Relaxed crystal structures

Cd2Au2S3 (F222), relaxed in r2SCAN:
{"group": "F222", "cell": {"a": 5.813, "b": 6.644, "c": 17.736}, "sites": [["S", "4a", 0, 0, 0], ["Cd", "8h", 0.25, 0.25, 0.0754], ["S", "8g", 0, 0, 0.352], ["Au", "8i", 0.25, -0.0348, 0.25]]}

Cd2Au2S3 (P-6m2), relaxed in r2SCAN:
{"group": "P-6m2", "cell": {"a": 4.221, "c": 11.427}, "sites": [["Au", "1a", 0, 0, 0], ["S", "1c", "1/3", "2/3", 0], ["Cd", "2h", "1/3", "2/3", 0.2308], ["S", "2g", 0, 0, 0.2993], ["Au", "1b", 0, 0, 0.5]]}

BiCd2AuS4 (Cmmm), relaxed in r2SCAN:
{"group": "Cmmm", "cell": {"a": 7.598, "b": 11.505, "c": 3.883}, "sites": [["Bi", "2a", 0, 0, 0], ["Au", "2b", 0.5, 0, 0], ["Cd", "4f", 0.25, 0.25, 0.5], ["S", "4h", 0.271, 0, 0.5], ["S", "4i", 0, 0.2436, 0]]}

AgBiCd2S4 (Cmmm), relaxed in r2SCAN:
{"group": "Cmmm", "cell": {"a": 7.785, "b": 11.076, "c": 3.94}, "sites": [["Bi", "2a", 0, 0, 0], ["Ag", "2b", 0.5, 0, 0], ["Cd", "4f", 0.25, 0.25, 0.5], ["S", "4h", 0.257, 0, 0.5], ["S", "4i", 0, 0.2533, 0]]}

CdMoS2 (P-6m2), relaxed in r2SCAN:
{"group": "P-6m2", "cell": {"a": 3.146, "c": 9.208}, "sites": [["Mo", "1c", "1/3", "2/3", 0], ["S", "2g", 0, 0, 0.1709], ["Cd", "1b", 0, 0, 0.5]]}

CdMoS2 (P-6m2), relaxed in r2SCAN:
{"group": "P-6m2", "cell": {"a": 3.15, "c": 9.493}, "sites": [["Mo", "1c", "1/3", "2/3", 0], ["S", "2g", 0, 0, 0.1657], ["Cd", "1d", "1/3", "2/3", 0.5]]}

Cd2AuSbS4 (P-3m1), relaxed in r2SCAN:
{"group": "P-3m1", "cell": {"a": 4.14, "c": 14.131}, "sites": [["Sb", "1a", 0, 0, 0], ["S", "2d", "1/3", "2/3", 0.1008], ["Cd", "2d", "1/3", "2/3", 0.2809], ["S", "2c", 0, 0, 0.3379], ["Au", "1b", 0, 0, 0.5]]}

Cd2AuGaS4 (I-42m), relaxed in r2SCAN:
{"group": "I-42m", "cell": {"a": 5.77, "c": 11.151}, "sites": [["Ga", "2a", 0, 0, 0], ["Au", "2b", 0, 0, 0.5], ["Cd", "4d", 0, 0.5, 0.25], ["S", "8i", 0.232, 0.232, 0.1154]]}

CdAuS2 (C2/m), relaxed in r2SCAN:
{"group": "I2/m", "cell": {"a": 7.466, "b": 7.236, "c": 6.998, "beta": 108.34}, "sites": [["Au", "2a", 0, 0, 0], ["Au", "2b", 0, 0.5, 0], ["Cd", "4h", 0.5, 0.742, 0], ["S", "4i", 0.1775, 0, 0.3474], ["S", "4i", 0.7443, 0, 0.1321]]}

CdAuS2 (P-1), relaxed in r2SCAN:
{"group": "P-1", "cell": {"a": 6.736, "b": 4.29, "c": 7.047, "alpha": 108.97, "beta": 68.85, "gamma": 88.94}, "sites": [["Au", "1a", 0, 0, 0], ["Au", "1e", 0.5, 0.5, 0], ["Cd", "2i", 0.2724, 0.2292, 0.4554], ["S", "2i", 0.1639, 0.4028, 0.1924], ["S", "2i", 0.7061, 0.1433, 0.3369]]}

CdAuS2 (P-1), relaxed in r2SCANh:
{"group": "P-1", "cell": {"a": 6.686, "b": 4.311, "c": 7.036, "alpha": 108.84, "beta": 69.09, "gamma": 88.76}, "sites": [["Au", "1a", 0, 0, 0], ["Au", "1e", 0.5, 0.5, 0], ["Cd", "2i", 0.2677, 0.2387, 0.4628], ["S", "2i", 0.1641, 0.3988, 0.1914], ["S", "2i", 0.7062, 0.14, 0.3359]]}

CdAuS2 (Cmmm), relaxed in r2SCAN:
{"group": "Cmmm", "cell": {"a": 7.852, "b": 11.13, "c": 3.695}, "sites": [["Au", "2a", 0, 0, 0], ["Au", "2b", 0.5, 0, 0], ["Cd", "4f", 0.25, 0.25, 0.5], ["S", "4h", 0.304, 0, 0.5], ["S", "4i", 0, 0.2104, 0]]}

CuCd2AuS4 (Cmmm), relaxed in r2SCAN:
{"group": "Cmmm", "cell": {"a": 7.557, "b": 11.103, "c": 3.681}, "sites": [["Cu", "2a", 0, 0, 0], ["Au", "2b", 0.5, 0, 0], ["Cd", "4f", 0.25, 0.25, 0.5], ["S", "4h", 0.2937, 0, 0.5], ["S", "4i", 0, 0.199, 0]]}

LiCd2AuS4 (Cmmm), relaxed in r2SCAN:
{"group": "Cmmm", "cell": {"a": 7.525, "b": 11.569, "c": 3.656}, "sites": [["Li", "2a", 0, 0, 0], ["Au", "2b", 0.5, 0, 0], ["Cd", "4f", 0.25, 0.25, 0.5], ["S", "4h", 0.2972, 0, 0.5], ["S", "4i", 0, 0.2078, 0]]}

NaCd2AuS4 (Cmmm), relaxed in r2SCANh:
{"group": "Cmmm", "cell": {"a": 7.554, "b": 12.151, "c": 3.645}, "sites": [["Na", "2a", 0, 0, 0], ["Au", "2b", 0.5, 0, 0], ["Cd", "4f", 0.25, 0.25, 0.5], ["S", "4h", 0.2997, 0, 0.5], ["S", "4i", 0, 0.2225, 0]]}

CuCd2AuS4 (Cmmm), relaxed in r2SCANh:
{"group": "Cmmm", "cell": {"a": 7.589, "b": 11.098, "c": 3.668}, "sites": [["Cu", "2a", 0, 0, 0], ["Cd", "4f", 0.25, 0.25, 0.5], ["Au", "2b", 0.5, 0, 0], ["S", "4h", 0.2972, 0, 0.5], ["S", "4i", 0, 0.1992, 0]]}

TlCd2AuS4 (I4/m), relaxed in r2SCAN:
{"group": "I4/m", "cell": {"a": 7.414, "c": 6.92}, "sites": [["Au", "2a", 0, 0, 0], ["Tl", "2b", 0, 0, 0.5], ["Cd", "4d", 0, 0.5, 0.25], ["S", "8h", 0.1446, 0.2863, 0]]}

TlCd2AuS4 (I4/m), relaxed in r2SCANh:
{"group": "I4/m", "cell": {"a": 7.408, "c": 6.924}, "sites": [["Au", "2a", 0, 0, 0], ["Tl", "2b", 0, 0, 0.5], ["Cd", "4d", 0, 0.5, 0.25], ["S", "8h", 0.143, 0.286, 0]]}
